Relaxed surfaces of LiBO2 (I-42d)

Miller indices refer to the conventional cell with roughly a = 4.2 Å, c = 6.5 Å. A slab's termination, or an adsorbate's site, needn't be the most stable one. Unless it was free, the lattice is the bulk crystal's, which may come from another functional.

A (110) slab (8 B, 8 Li and 16 O atoms), relaxed in r2SCAN:
32
Lattice="4.4049 0 0 -0.444 4.3825 0 0 0 24.9359" pbc="T T F"
O 2.569 4.053 7.041
Li 2.079 2.162 7.116
B 4.137 0.052 7.608
O 0.235 1.381 7.61
O 0.005 3.606 8.511
Li 2.094 0.058 8.706
B -0.203 2.171 8.788
O 2.79 1.838 9.045
O 0.587 1.835 9.997
B 2.004 2.195 10.246
Li -0.441 4.382 10.294
O 2.194 3.643 10.506
O 2.436 1.449 11.458
B 2.226 0.005 11.721
Li -0.194 2.193 11.739
O 0.369 4.036 12.007
O 2.572 4.036 12.929
B 0.024 0.005 13.215
Li 2.008 2.193 13.196
O 0.233 1.449 13.478
O -0.008 3.643 14.43
Li 1.762 4.382 14.642
B -0.198 2.195 14.69
O 2.789 1.835 14.939
O 0.588 1.838 15.891
B 1.999 2.171 16.148
Li 4.297 0.058 16.23
O 2.208 3.606 16.425
B 1.934 0.052 17.328
O 2.437 1.381 17.326
Li -0.123 2.162 17.82
O 0.366 4.053 17.895
